Relaxed structures: R-3m Ti5Al2C3(0001) on Im-3m Nb(110)

9 cells of Ti5Al2C3(0001) on 10 of Nb(110), with [10-10] along [1-13]; the film is strained by +3.6% and +1.5% in the plane and −1.3% along its normal. The learned potential PET-MAD placed the film on the substrate, for up to three pairs of terminations. DFT then relaxed up to 6 Å on each side of the interface, with the rest of the substrate held and the rest of the film rigid, and the same atoms of each slab alone.

The interface (18 Al, 27 C, 50 Nb and 45 Ti atoms), relaxed in r2SCAN+rVV10:
140
Lattice="0.951 5.3795 0 -14.2645 0 0 0 0 38.4" pbc="T T F"
Nb -12.365 2.686 6.554
Nb -9.512 2.686 6.554
Nb -6.659 2.686 6.554
Nb -3.806 2.686 6.554
Nb -0.953 2.686 6.554
Nb -10.463 5.376 6.554
Nb -7.61 5.376 6.554
Nb -4.757 5.376 6.554
Nb -1.904 5.376 6.554
Nb 0.949 5.376 6.554
Nb -13.316 1.343 8.78
Nb -10.463 1.343 8.78
Nb -7.61 1.343 8.78
Nb -4.757 1.343 8.78
Nb -1.904 1.343 8.78
Nb -11.414 4.033 8.78
Nb -8.561 4.033 8.78
Nb -5.708 4.033 8.78
Nb -2.855 4.033 8.78
Nb -0.002 4.033 8.78
Nb -11.412 0 11.127
Nb -8.559 0 11.127
Nb -5.706 0 11.127
Nb -2.853 0 11.127
Nb 0 0 11.127
Nb -12.363 2.69 11.127
Nb -9.51 2.69 11.127
Nb -6.657 2.69 11.127
Nb -3.804 2.69 11.127
Nb -0.951 2.69 11.127
Nb -4.745 1.277 13.434
Nb -1.904 1.336 13.411
Nb -13.326 1.408 13.426
Nb -2.847 3.983 13.418
Nb -11.42 4.092 13.445
Nb -0.011 4.073 13.413
Nb -7.603 1.314 13.468
Nb -10.465 1.377 13.463
Nb -8.559 4.034 13.472
Nb -5.697 3.977 13.453
Nb -14.224 0.125 15.724
Nb -11.375 0.111 15.733
Nb -3.855 2.547 15.737
Nb -6.701 2.555 15.746
Nb -9.498 2.722 15.742
Nb -0.94 2.727 15.736
Nb -12.318 2.841 15.723
Nb -4.811 5.21 15.739
Nb -7.627 5.322 15.748
Nb -1.926 5.316 15.74
Ti -10.6 1.606 18.249
Ti -13.643 2.174 18.247
Ti -11.647 4.573 18.247
Ti -4.476 0.47 18.259
Ti -7.551 1.053 18.256
Ti -2.448 2.835 18.261
Ti -5.544 3.459 18.258
Ti -8.601 4.02 18.253
Ti -0.428 5.186 18.254
C -9.229 0.426 19.319
C -12.283 0.995 19.322
C -1.081 1.615 19.314
C -4.153 2.251 19.303
C -7.223 2.833 19.314
C -10.281 3.398 19.321
C -13.337 3.986 19.322
C -2.141 4.63 19.302
C -5.214 5.236 19.308
Ti -13.972 0.413 20.592
Ti -2.771 1.026 20.588
Ti -5.845 1.636 20.591
Ti -8.909 2.222 20.595
Ti -11.969 2.806 20.593
Ti -0.761 3.406 20.59
Ti -3.833 4.026 20.588
Ti -6.902 4.621 20.594
Ti -9.964 5.203 20.595
C -4.464 0.433 21.874
C -7.53 1.03 21.877
C -10.595 1.621 21.879
C -13.658 2.215 21.876
C -2.457 2.821 21.875
C -5.521 3.423 21.875
C -8.587 4.016 21.879
C -11.651 4.607 21.878
C -0.45 5.207 21.876
Ti -9.222 0.425 22.926
Ti -12.286 1.023 22.926
Ti -1.086 1.621 22.926
Ti -4.15 2.218 22.926
Ti -7.215 2.816 22.926
Ti -10.279 3.414 22.926
Ti -13.343 4.011 22.926
Ti -2.143 4.609 22.926
Ti -5.207 5.207 22.926
Al -13.98 0.424 25.195
Al -2.78 1.022 25.195
Al -5.844 1.62 25.195
Al -8.908 2.217 25.195
Al -11.973 2.815 25.195
Al -0.772 3.413 25.195
Al -3.836 4.011 25.195
Al -6.901 4.608 25.195
Al -9.965 5.206 25.195
Ti -9.219 0.426 27.421
Ti -12.283 1.024 27.421
Ti -1.082 1.622 27.421
Ti -4.147 2.22 27.421
Ti -7.211 2.817 27.421
Ti -10.275 3.415 27.421
Ti -13.339 4.013 27.421
Ti -2.139 4.61 27.421
Ti -5.203 5.208 27.421
C -4.463 0.427 28.547
C -7.527 1.025 28.547
C -10.591 1.623 28.547
C -13.655 2.22 28.547
C -2.455 2.818 28.547
C -5.519 3.416 28.547
C -8.584 4.014 28.547
C -11.648 4.611 28.547
C -0.448 5.209 28.547
Ti -13.971 0.428 29.688
Ti -2.771 1.025 29.688
Ti -5.835 1.623 29.688
Ti -8.899 2.221 29.688
Ti -11.963 2.818 29.688
Ti -0.763 3.416 29.688
Ti -3.827 4.014 29.688
Ti -6.891 4.612 29.688
Ti -9.956 5.209 29.688
Al -9.201 0.433 31.887
Al -12.265 1.03 31.887
Al -1.065 1.628 31.887
Al -4.129 2.226 31.887
Al -7.193 2.823 31.887
Al -10.257 3.421 31.887
Al -13.322 4.019 31.887
Al -2.121 4.617 31.887
Al -5.186 5.214 31.887

The strained slab of R-3m Ti5Al2C3(0001) alone (18 Al, 27 C and 45 Ti atoms), relaxed in r2SCAN+rVV10:
90
Lattice="0.951 5.3795 0 -14.2645 0 0 0 0 26.88" pbc="T T F"
Ti -4.474 0.432 6.628
Ti -7.538 1.029 6.628
Ti -10.602 1.627 6.628
Ti -13.667 2.225 6.628
Ti -2.466 2.823 6.628
Ti -5.531 3.42 6.628
Ti -8.595 4.018 6.628
Ti -11.659 4.616 6.628
Ti -0.459 5.213 6.628
C -9.234 0.428 7.601
C -12.298 1.026 7.601
C -1.098 1.624 7.601
C -4.162 2.222 7.601
C -7.226 2.819 7.601
C -10.291 3.417 7.601
C -13.355 4.015 7.601
C -2.155 4.612 7.601
C -5.219 5.21 7.601
Ti -13.987 0.429 8.932
Ti -2.787 1.026 8.932
Ti -5.851 1.624 8.932
Ti -8.915 2.222 8.932
Ti -11.98 2.82 8.932
Ti -0.779 3.417 8.932
Ti -3.844 4.015 8.932
Ti -6.908 4.613 8.932
Ti -9.972 5.21 8.932
C -4.476 0.43 10.199
C -7.541 1.027 10.199
C -10.605 1.625 10.199
C -13.669 2.223 10.199
C -2.469 2.821 10.199
C -5.533 3.418 10.199
C -8.597 4.016 10.199
C -11.662 4.614 10.199
C -0.461 5.211 10.199
Ti -9.235 0.427 11.248
Ti -12.299 1.024 11.248
Ti -1.099 1.622 11.248
Ti -4.163 2.22 11.248
Ti -7.227 2.818 11.248
Ti -10.291 3.415 11.248
Ti -13.355 4.013 11.248
Ti -2.155 4.611 11.248
Ti -5.219 5.209 11.248
Al -13.992 0.426 13.517
Al -2.792 1.024 13.517
Al -5.856 1.621 13.517
Al -8.921 2.219 13.517
Al -11.985 2.817 13.517
Al -0.785 3.414 13.517
Al -3.849 4.012 13.517
Al -6.913 4.61 13.517
Al -9.977 5.208 13.517
Ti -9.231 0.428 15.743
Ti -12.295 1.026 15.743
Ti -1.095 1.623 15.743
Ti -4.159 2.221 15.743
Ti -7.223 2.819 15.743
Ti -10.287 3.417 15.743
Ti -13.352 4.014 15.743
Ti -2.151 4.612 15.743
Ti -5.216 5.21 15.743
C -4.475 0.429 16.869
C -7.539 1.027 16.869
C -10.604 1.624 16.869
C -13.668 2.222 16.869
C -2.467 2.82 16.869
C -5.532 3.417 16.869
C -8.596 4.015 16.869
C -11.66 4.613 16.869
C -0.46 5.211 16.869
Ti -13.983 0.429 18.009
Ti -2.783 1.027 18.009
Ti -5.847 1.625 18.009
Ti -8.911 2.222 18.009
Ti -11.976 2.82 18.009
Ti -0.775 3.418 18.009
Ti -3.84 4.016 18.009
Ti -6.904 4.613 18.009
Ti -9.968 5.211 18.009
Al -9.213 0.434 20.209
Al -12.277 1.032 20.209
Al -1.077 1.63 20.209
Al -4.141 2.227 20.209
Al -7.206 2.825 20.209
Al -10.27 3.423 20.209
Al -13.334 4.02 20.209
Al -2.134 4.618 20.209
Al -5.198 5.216 20.209

The interface (18 Al, 27 C, 50 Nb and 45 Ti atoms), relaxed in r2SCAN+rVV10:
140
Lattice="0.951 5.3795 0 -14.2645 0 0 0 0 38.4" pbc="T T F"
Nb -12.365 2.686 6.683
Nb -9.512 2.686 6.683
Nb -6.659 2.686 6.683
Nb -3.806 2.686 6.683
Nb -0.953 2.686 6.683
Nb -10.463 5.376 6.683
Nb -7.61 5.376 6.683
Nb -4.757 5.376 6.683
Nb -1.904 5.376 6.683
Nb 0.949 5.376 6.683
Nb -13.316 1.343 8.908
Nb -10.463 1.343 8.908
Nb -7.61 1.343 8.908
Nb -4.757 1.343 8.908
Nb -1.904 1.343 8.908
Nb -11.414 4.033 8.908
Nb -8.561 4.033 8.908
Nb -5.708 4.033 8.908
Nb -2.855 4.033 8.908
Nb -0.002 4.033 8.908
Nb -11.412 0 11.255
Nb -8.559 0 11.255
Nb -5.706 0 11.255
Nb -2.853 0 11.255
Nb 0 0 11.255
Nb -12.363 2.69 11.255
Nb -9.51 2.69 11.255
Nb -6.657 2.69 11.255
Nb -3.804 2.69 11.255
Nb -0.951 2.69 11.255
Nb -4.768 1.299 13.547
Nb -1.913 1.292 13.536
Nb -2.867 3.981 13.537
Nb 0.001 3.986 13.539
Nb -13.291 1.337 13.555
Nb -10.447 1.393 13.579
Nb -7.595 1.369 13.579
Nb -5.7 4.024 13.566
Nb -11.393 4.057 13.576
Nb -8.537 4.101 13.571
Nb -0.987 2.531 15.847
Nb -9.406 2.872 15.848
Nb 0.881 5.318 15.831
Nb -8.505 0.126 15.936
Nb -11.423 0.153 15.934
Nb -3.784 2.496 15.856
Nb -6.566 2.72 15.899
Nb -12.37 2.773 15.916
Nb -1.93 5.169 15.863
Nb -4.718 5.276 15.902
Al -13.175 0.968 18.108
Al -2.016 1.125 18.14
Al -10.644 2.077 18.122
Al -0.041 3.746 18.104
Al -5.025 1.451 18.178
Al -7.894 1.838 18.179
Al -3.081 3.926 18.16
Al -6.087 4.352 18.2
Al -8.975 4.628 18.178
Ti -12.532 3.848 20.324
Ti -8.425 0.233 20.423
Ti -11.477 0.837 20.41
Ti -0.309 1.509 20.394
Ti -3.361 2.097 20.426
Ti -6.408 2.642 20.439
Ti -9.446 3.182 20.442
Ti -1.369 4.505 20.407
Ti -4.415 5.059 20.427
C -3.669 0.293 21.547
C -12.86 2.074 21.501
C -1.661 2.697 21.532
C -10.852 4.421 21.489
C 0.361 5.066 21.493
C -6.732 0.851 21.559
C -9.799 1.423 21.564
C -4.722 3.265 21.558
C -7.783 3.825 21.567
Ti -13.175 0.267 22.627
Ti -11.183 2.653 22.646
Ti 0.045 3.28 22.634
Ti -1.961 0.886 22.657
Ti -5.036 1.466 22.682
Ti -8.103 2.034 22.684
Ti -3.025 3.872 22.675
Ti -6.096 4.444 22.683
Ti -9.171 5.021 22.668
Al -8.405 0.275 24.91
Al -11.469 0.872 24.91
Al -0.269 1.47 24.91
Al -3.333 2.068 24.91
Al -6.397 2.666 24.91
Al -9.461 3.263 24.91
Al -12.526 3.861 24.91
Al -1.325 4.459 24.91
Al -4.389 5.056 24.91
Ti -13.163 0.273 27.18
Ti -1.963 0.871 27.18
Ti -5.027 1.469 27.18
Ti -8.092 2.067 27.18
Ti -11.156 2.664 27.18
Ti 0.044 3.262 27.18
Ti -3.02 3.86 27.18
Ti -6.084 4.457 27.18
Ti -9.148 5.055 27.18
C -3.657 0.272 28.225
C -6.721 0.87 28.225
C -9.785 1.468 28.225
C -12.849 2.066 28.225
C -1.649 2.663 28.225
C -4.713 3.261 28.225
C -7.777 3.859 28.225
C -10.842 4.457 28.225
C 0.359 5.054 28.225
Ti -8.413 0.274 29.481
Ti -11.477 0.872 29.481
Ti -0.277 1.47 29.481
Ti -3.341 2.067 29.481
Ti -6.405 2.665 29.481
Ti -9.469 3.263 29.481
Ti -12.534 3.86 29.481
Ti -1.333 4.458 29.481
Ti -4.397 5.056 29.481
C -13.166 0.272 30.81
C -1.966 0.87 30.81
C -5.03 1.467 30.81
C -8.094 2.065 30.81
C -11.158 2.663 30.81
C 0.042 3.26 30.81
C -3.022 3.858 30.81
C -6.086 4.456 30.81
C -9.151 5.054 30.81
Ti -3.663 0.271 31.756
Ti -6.727 0.869 31.756
Ti -9.791 1.467 31.756
Ti -12.856 2.064 31.756
Ti -1.655 2.662 31.756
Ti -4.72 3.26 31.756
Ti -7.784 3.857 31.756
Ti -10.848 4.455 31.756
Ti 0.352 5.053 31.756

The strained slab of R-3m Ti5Al2C3(0001) alone (18 Al, 27 C and 45 Ti atoms), relaxed in r2SCAN+rVV10:
90
Lattice="0.951 5.3795 0 -14.2645 0 0 0 0 26.88" pbc="T T F"
Al -13.111 0.228 6.672
Al -1.911 0.826 6.672
Al -4.976 1.424 6.672
Al -8.04 2.022 6.672
Al -11.104 2.62 6.672
Al 0.096 3.218 6.672
Al -2.968 3.816 6.672
Al -6.032 4.413 6.672
Al -9.097 5.01 6.672
Ti -8.348 0.228 8.855
Ti -11.413 0.826 8.854
Ti -0.212 1.424 8.854
Ti -3.277 2.022 8.855
Ti -6.341 2.619 8.855
Ti -9.405 3.217 8.855
Ti -12.469 3.815 8.855
Ti -1.269 4.412 8.855
Ti -4.333 5.01 8.855
C -3.594 0.229 10
C -6.659 0.826 10
C -9.723 1.424 10
C -12.787 2.022 10
C -1.587 2.62 10
C -4.651 3.217 10
C -7.715 3.815 10
C -10.78 4.413 10
C 0.421 5.011 10
Ti -13.104 0.231 11.116
Ti -1.903 0.829 11.116
Ti -4.968 1.426 11.116
Ti -8.032 2.024 11.116
Ti -11.096 2.622 11.116
Ti 0.104 3.219 11.116
Ti -2.96 3.817 11.116
Ti -6.024 4.415 11.116
Ti -9.088 5.013 11.116
Al -8.339 0.236 13.364
Al -11.404 0.833 13.364
Al -0.203 1.431 13.364
Al -3.268 2.029 13.364
Al -6.332 2.626 13.364
Al -9.396 3.224 13.364
Al -12.46 3.822 13.364
Al -1.26 4.42 13.364
Al -4.324 5.017 13.364
Ti -13.098 0.234 15.633
Ti -1.898 0.832 15.633
Ti -4.962 1.43 15.633
Ti -8.026 2.027 15.633
Ti -11.091 2.625 15.633
Ti 0.11 3.223 15.633
Ti -2.954 3.821 15.633
Ti -6.019 4.418 15.633
Ti -9.083 5.016 15.633
C -3.591 0.233 16.678
C -6.656 0.831 16.678
C -9.72 1.429 16.678
C -12.784 2.026 16.678
C -1.584 2.624 16.678
C -4.648 3.222 16.678
C -7.712 3.82 16.678
C -10.776 4.417 16.678
C 0.424 5.015 16.678
Ti -8.347 0.235 17.934
Ti -11.412 0.833 17.934
Ti -0.211 1.43 17.934
Ti -3.276 2.028 17.934
Ti -6.34 2.626 17.934
Ti -9.404 3.224 17.934
Ti -12.468 3.821 17.934
Ti -1.268 4.419 17.934
Ti -4.332 5.017 17.934
C -13.101 0.233 19.264
C -1.9 0.831 19.264
C -4.965 1.428 19.264
C -8.029 2.026 19.264
C -11.093 2.624 19.264
C 0.107 3.221 19.264
C -2.957 3.819 19.264
C -6.021 4.417 19.264
C -9.085 5.014 19.264
Ti -3.598 0.232 20.21
Ti -6.662 0.83 20.21
Ti -9.726 1.427 20.21
Ti -12.79 2.025 20.21
Ti -1.59 2.623 20.21
Ti -4.654 3.221 20.21
Ti -7.718 3.818 20.21
Ti -10.783 4.416 20.21
Ti 0.418 5.014 20.21

The interface (18 Al, 27 C, 50 Nb and 45 Ti atoms), relaxed in r2SCAN+rVV10:
140
Lattice="0.951 5.3795 0 -14.2645 0 0 0 0 38.4" pbc="T T F"
Nb -12.365 2.686 6.652
Nb -9.512 2.686 6.652
Nb -6.659 2.686 6.652
Nb -3.806 2.686 6.652
Nb -0.953 2.686 6.652
Nb -10.463 5.376 6.652
Nb -7.61 5.376 6.652
Nb -4.757 5.376 6.652
Nb -1.904 5.376 6.652
Nb 0.949 5.376 6.652
Nb -13.316 1.343 8.877
Nb -10.463 1.343 8.877
Nb -7.61 1.343 8.877
Nb -4.757 1.343 8.877
Nb -1.904 1.343 8.877
Nb -11.414 4.033 8.877
Nb -8.561 4.033 8.877
Nb -5.708 4.033 8.877
Nb -2.855 4.033 8.877
Nb -0.002 4.033 8.877
Nb -11.412 0 11.224
Nb -8.559 0 11.224
Nb -5.706 0 11.224
Nb -2.853 0 11.224
Nb 0 0 11.224
Nb -12.363 2.69 11.224
Nb -9.51 2.69 11.224
Nb -6.657 2.69 11.224
Nb -3.804 2.69 11.224
Nb -0.951 2.69 11.224
Nb -13.329 1.273 13.543
Nb -10.474 1.324 13.541
Nb -7.606 1.396 13.504
Nb -4.741 1.397 13.509
Nb -1.905 1.351 13.534
Nb -11.421 3.985 13.543
Nb -8.578 4.046 13.523
Nb -0.009 4.005 13.548
Nb -5.695 4.087 13.505
Nb -2.84 4.074 13.517
Nb -8.479 0.066 15.793
Nb -5.676 0.201 15.829
Nb -12.454 2.506 15.815
Nb -6.616 2.845 15.824
Nb -3.821 2.873 15.825
Nb -2.887 0.092 15.861
Nb -9.495 2.614 15.871
Nb -1.036 2.648 15.863
Nb -10.437 5.23 15.901
Nb 0.904 5.243 15.895
Al -12.903 0.755 18.136
Al -4.526 1.442 18.125
Al -7.566 1.621 18.076
Al -11.216 3.32 18.084
Al 0.296 3.535 18.138
Al -2.572 3.916 18.139
Al -5.589 4.248 18.11
Al -8.664 4.396 18.072
Al -1.514 1.012 18.158
Ti -9.309 1.513 20.34
Ti -3.177 0.308 20.403
Ti -6.229 0.866 20.396
Ti -12.401 2.177 20.42
Ti -1.18 2.722 20.412
Ti -4.233 3.273 20.404
Ti -7.285 3.862 20.393
Ti -10.372 4.521 20.401
Ti 0.836 5.131 20.4
C -7.952 0.299 21.422
C -11 0.938 21.403
C -5.928 2.671 21.446
C -8.995 3.286 21.428
C 0.193 1.535 21.464
C -2.867 2.101 21.457
C -12.056 3.937 21.466
C -0.857 4.512 21.457
C -3.921 5.073 21.452
Ti -12.69 0.33 22.73
Ti -1.494 0.919 22.733
Ti -4.558 1.501 22.733
Ti -7.624 2.095 22.719
Ti -10.677 2.711 22.722
Ti 0.512 3.321 22.738
Ti -2.55 3.901 22.734
Ti -5.616 4.487 22.729
Ti -8.674 5.095 22.715
C -3.181 0.317 24.009
C -6.246 0.915 24.009
C -9.31 1.512 24.009
C -12.374 2.11 24.009
C -1.174 2.708 24.009
C -4.238 3.305 24.009
C -7.302 3.903 24.009
C -10.366 4.501 24.009
C 0.834 5.099 24.009
Ti -7.939 0.315 25.058
Ti -11.003 0.913 25.058
Ti 0.197 1.511 25.058
Ti -2.867 2.108 25.058
Ti -5.931 2.706 25.058
Ti -8.995 3.304 25.058
Ti -12.059 3.902 25.058
Ti -0.859 4.499 25.058
Ti -3.923 5.097 25.058
Al -12.697 0.314 27.327
Al -1.496 0.912 27.327
Al -4.56 1.51 27.327
Al -7.625 2.107 27.327
Al -10.689 2.705 27.327
Al 0.511 3.303 27.327
Al -2.553 3.901 27.327
Al -5.617 4.498 27.327
Al -8.681 5.096 27.327
Ti -7.934 0.316 29.559
Ti -10.998 0.914 29.559
Ti 0.202 1.512 29.559
Ti -2.862 2.109 29.559
Ti -5.927 2.707 29.559
Ti -8.991 3.305 29.559
Ti -12.055 3.902 29.559
Ti -0.855 4.5 29.559
Ti -3.919 5.098 29.559
C -3.178 0.317 30.697
C -6.243 0.915 30.697
C -9.307 1.512 30.697
C -12.371 2.11 30.697
C -1.171 2.708 30.697
C -4.235 3.306 30.697
C -7.299 3.903 30.697
C -10.363 4.501 30.697
C 0.837 5.099 30.697
Ti -12.686 0.317 31.779
Ti -1.485 0.914 31.779
Ti -4.55 1.512 31.779
Ti -7.614 2.11 31.779
Ti -10.678 2.708 31.779
Ti 0.522 3.305 31.779
Ti -2.542 3.903 31.779
Ti -5.606 4.501 31.779
Ti -8.671 5.099 31.779

The strained slab of R-3m Ti5Al2C3(0001) alone (18 Al, 27 C and 45 Ti atoms), relaxed in r2SCAN+rVV10:
90
Lattice="0.951 5.3795 0 -14.2645 0 0 0 0 26.88" pbc="T T F"
Al -12.721 0.339 6.635
Al -1.521 0.937 6.635
Al -4.585 1.535 6.635
Al -7.649 2.132 6.635
Al -10.713 2.729 6.635
Al 0.488 3.327 6.635
Al -2.576 3.925 6.634
Al -5.641 4.523 6.635
Al -8.705 5.12 6.635
Ti -3.222 0.337 8.845
Ti -6.286 0.935 8.845
Ti -9.35 1.533 8.845
Ti -12.414 2.13 8.845
Ti -1.214 2.728 8.845
Ti -4.278 3.326 8.845
Ti -7.342 3.923 8.845
Ti -10.406 4.521 8.845
Ti 0.794 5.119 8.845
C -7.978 0.335 9.909
C -11.042 0.933 9.909
C 0.158 1.53 9.909
C -2.906 2.128 9.909
C -5.97 2.726 9.909
C -9.035 3.324 9.909
C -12.099 3.921 9.909
C -0.898 4.519 9.909
C -3.963 5.117 9.909
Ti -12.732 0.335 11.181
Ti -1.532 0.933 11.181
Ti -4.596 1.531 11.181
Ti -7.66 2.128 11.181
Ti -10.724 2.726 11.181
Ti 0.476 3.324 11.181
Ti -2.588 3.922 11.181
Ti -5.652 4.519 11.181
Ti -8.717 5.117 11.181
C -3.22 0.337 12.467
C -6.285 0.934 12.467
C -9.349 1.532 12.467
C -12.413 2.13 12.467
C -1.213 2.727 12.467
C -4.277 3.325 12.467
C -7.341 3.923 12.467
C -10.405 4.521 12.467
C 0.795 5.118 12.467
Ti -7.978 0.335 13.517
Ti -11.042 0.933 13.517
Ti 0.158 1.53 13.517
Ti -2.906 2.128 13.517
Ti -5.97 2.726 13.517
Ti -9.034 3.324 13.517
Ti -12.099 3.921 13.517
Ti -0.898 4.519 13.517
Ti -3.962 5.117 13.517
Al -12.736 0.334 15.785
Al -1.535 0.932 15.785
Al -4.6 1.529 15.785
Al -7.664 2.127 15.785
Al -10.728 2.725 15.785
Al 0.472 3.323 15.785
Al -2.592 3.92 15.785
Al -5.656 4.518 15.785
Al -8.72 5.116 15.785
Ti -7.973 0.336 18.017
Ti -11.038 0.933 18.017
Ti 0.163 1.531 18.017
Ti -2.901 2.129 18.017
Ti -5.966 2.727 18.017
Ti -9.03 3.324 18.017
Ti -12.094 3.922 18.017
Ti -0.894 4.52 18.017
Ti -3.958 5.117 18.017
C -3.217 0.337 19.155
C -6.282 0.934 19.155
C -9.346 1.532 19.155
C -12.41 2.13 19.155
C -1.21 2.728 19.155
C -4.274 3.325 19.155
C -7.338 3.923 19.155
C -10.402 4.521 19.155
C 0.798 5.118 19.155
Ti -12.725 0.337 20.238
Ti -1.525 0.934 20.238
Ti -4.589 1.532 20.238
Ti -7.653 2.13 20.238
Ti -10.717 2.727 20.238
Ti 0.483 3.325 20.238
Ti -2.581 3.923 20.238
Ti -5.646 4.521 20.238
Ti -8.71 5.118 20.238
